Trigonal CaIn4Sb2 from first principles

This crystal was derived from CaAg4Sb2 (R-3m; itself a constructed crystal) by replacing Ag by In.

How was it computed?
Our DFT code relaxed the cell in r2SCAN, with our DFT code's soft PAW datasets, plane waves to 500 eV, Gaussian smearing of 0.1 eV. A copy was also relaxed with PBEsol (our DFT code) and the machine-learned potential PET-OMAD-S.

Computing times, on virtual CPUs of a shared AMD EPYC server
Method | k-points | One run
r2SCAN (our DFT code) | 9×9×9 | 94 s on 1 CPU
PBEsol (our DFT code) | 9×9×9 | 60 s on 1 CPU
rSCAN (GPAW) | 9×9×9 | not given
HSE06 (our DFT code) | 7×7×7 | 38 s on 8 CPUs
PET-OMAD-S | n/a | under 1 s on 1 CPU
One run is the wall time to compute the 7-atom cell from scratch, at fixed geometry with those k-points, plus any analysis of its bands, orbitals and charges, which differs between methods.

A machine-learned potential finds that this structure, once disturbed, distorts and gains at least 30 meV per atom. The density of states is a broadened average over interpolated bands, and can be 20% or more from the value at the Fermi level itself.

Where are the atoms?
The crystal is trigonal, R-3m (No. 166, hexagonal axes), with a = 5.450 Å, c = 22.856 Å. Its sites are Ca 3a (0, 0, 0); In 6c (0, 0, 0.1405), 6c (0, 0, 0.4231); Sb 6c (0, 0, 0.2716).

What does the calculation predict?
Method | Formation energy (eV/atom) | Volume per atom (Å³) | Density of states at E_F (states/eV per atom) | Highest phonon at Γ (cm⁻¹)
r2SCAN | −0.175 | 27.99 | 0.55 | 174
PBEsol | −0.169 | 26.79 | 0.61 | 167
PET-OMAD-S | −0.181 | 26.82 | n/a | 165

It has no band gap in r2SCAN, and the states at the Fermi level are mainly In p and Sb p. It has none in HSE06 either.

What is known of its stability?
At 0 K, r2SCAN finds no imaginary vibration at the zone centre, though PBEsol finds it unstable against strain.